Relaxed crystal structures

Mn2Te2Se (Cmcm), relaxed in r2SCAN+rVV10:
{"group": "Cmcm", "cell": {"a": 3.722, "b": 6.197, "c": 21.206}, "sites": [["Mn", "8f", 0, 0.0133, 0.1696], ["Te", "8f", 0, 0.3278, 0.5865], ["Se", "4c", 0, 0.694, 0.25]]}

Mn2Te2Se (P63/mmc), relaxed in r2SCAN+rVV10:
{"group": "P6_3/mmc", "cell": {"a": 3.862, "c": 18.37}, "sites": [["Mn", "4e", 0, 0, 0.164], ["Te", "4f", "1/3", "2/3", 0.5789], ["Se", "2c", "1/3", "2/3", 0.25]]}

Mn2Te2Se (C2/m), relaxed in r2SCAN+rVV10:
{"group": "C2/m", "cell": {"a": 20.594, "b": 3.85, "c": 8.812, "beta": 136.75}, "sites": [["Mn", "4i", 0.3217, 0, 0.9767], ["Mn", "4i", 0.1585, 0, 0.4636], ["Te", "4i", 0.5144, 0, 0.1804], ["Te", "4i", 0.8746, 0, 0.275], ["Se", "4i", 0.2122, 0, 0.2748]]}

Mn2Te2Se (C2/c), relaxed in r2SCAN+rVV10:
{"group": "C2/c", "cell": {"a": 7.094, "b": 4.344, "c": 17.598, "beta": 103.81}, "sites": [["Mn", "8f", 0.7895, 0.1159, 0.343], ["Te", "8f", -0.0067, 0.6039, 0.4229], ["Se", "4e", 0, 0.9, 0.25]]}

Mn2Te2Se (P-3m1), relaxed in r2SCAN+rVV10:
{"group": "P-3m1", "cell": {"a": 3.846, "c": 147.162}, "sites": [["Mn", "1a", 0, 0, 0], ["Mn", "2c", 0, 0, 0.021], ["Mn", "2c", 0, 0, 0.042], ["Mn", "2c", 0, 0, 0.0631], ["Mn", "2c", 0, 0, 0.0841], ["Mn", "2c", 0, 0, 0.1051], ["Mn", "2c", 0, 0, 0.1261], ["Mn", "2c", 0, 0, 0.1471], ["Mn", "2c", 0, 0, 0.1682], ["Mn", "2c", 0, 0, 0.2099], ["Mn", "2c", 0, 0, 0.2517], ["Mn", "2c", 0, 0, 0.293], ["Mn", "2c", 0, 0, 0.3344], ["Mn", "2c", 0, 0, 0.3758], ["Mn", "2c", 0, 0, 0.4172], ["Mn", "2c", 0, 0, 0.4586], ["Mn", "1b", 0, 0, 0.5], ["Se", "2d", "1/3", "2/3", 0.0105], ["Se", "2d", "2/3", "1/3", 0.0315], ["Se", "2d", "1/3", "2/3", 0.0525], ["Se", "2d", "2/3", "1/3", 0.0736], ["Se", "2d", "1/3", "2/3", 0.0946], ["Se", "2d", "2/3", "1/3", 0.1156], ["Se", "2d", "1/3", "2/3", 0.1366], ["Se", "2d", "2/3", "1/3", 0.1576], ["Te", "2d", "1/3", "2/3", 0.1793], ["Te", "2d", "2/3", "1/3", 0.1995], ["Te", "2d", "1/3", "2/3", 0.2203], ["Te", "2d", "2/3", "1/3", 0.2412], ["Te", "2d", "1/3", "2/3", 0.2621], ["Te", "2d", "2/3", "1/3", 0.2825], ["Te", "2d", "1/3", "2/3", 0.3035], ["Te", "2d", "2/3", "1/3", 0.3239], ["Te", "2d", "1/3", "2/3", 0.3449], ["Te", "2d", "2/3", "1/3", 0.3653], ["Te", "2d", "1/3", "2/3", 0.3863], ["Te", "2d", "2/3", "1/3", 0.4067], ["Te", "2d", "1/3", "2/3", 0.4276], ["Te", "2d", "2/3", "1/3", 0.4481], ["Te", "2d", "1/3", "2/3", 0.4691], ["Te", "2d", "2/3", "1/3", 0.4895]]}

Mn2Te2Se (C2/m), relaxed in r2SCAN+rVV10:
{"group": "C2/m", "cell": {"a": 19.801, "b": 4.008, "c": 8.83, "beta": 136.98}, "sites": [["Mn", "4i", 0.3236, 0, 1.0221], ["Mn", "4i", 0.1451, 0, 0.4724], ["Te", "4i", 0.5126, 0, 0.2013], ["Se", "4i", 0.8651, 0, 0.259], ["Te", "4i", 0.207, 0, 0.2722]]}

Mn2Te2Se (C2/m), relaxed in HSE06+D3:
{"group": "C2/m", "cell": {"a": 20.405, "b": 3.804, "c": 8.788, "beta": 137.04}, "sites": [["Mn", "4i", 0.3228, 0, 0.9808], ["Mn", "4i", 0.1583, 0, 0.4605], ["Te", "4i", 0.5121, 0, 0.174], ["Te", "4i", 0.8823, 0, 0.29], ["Se", "4i", 0.2127, 0, 0.2721]]}

Mn2Te2Se (P63/mmc), relaxed in HSE06+D3:
{"group": "P6_3/mmc", "cell": {"a": 3.809, "c": 17.897}, "sites": [["Mn", "4e", 0, 0, 0.1626], ["Te", "4f", "1/3", "2/3", 0.5721], ["Se", "2c", "1/3", "2/3", 0.25]]}

Mn2Te2Se (P-1), relaxed in r2SCAN+rVV10:
{"group": "P-1", "cell": {"a": 7.171, "b": 7.238, "c": 10.319, "alpha": 95.11, "beta": 96.84, "gamma": 114.75}, "sites": [["Mn", "2i", 0.0825, 0.1102, 0.3443], ["Mn", "2i", 0.24, 0.2353, 0.0001], ["Mn", "2i", 0.3405, 0.8366, 0.3513], ["Mn", "2i", 0.4157, 0.4292, 0.6404], ["Te", "2i", 0.074, 0.3107, 0.7736], ["Te", "2i", 0.106, 0.838, 0.8907], ["Te", "2i", 0.4053, 0.6437, 0.1105], ["Te", "2i", 0.4408, 0.1759, 0.2194], ["Se", "2i", 0.2325, 0.4929, 0.4395], ["Se", "2i", 0.2628, 0.0229, 0.5495]]}
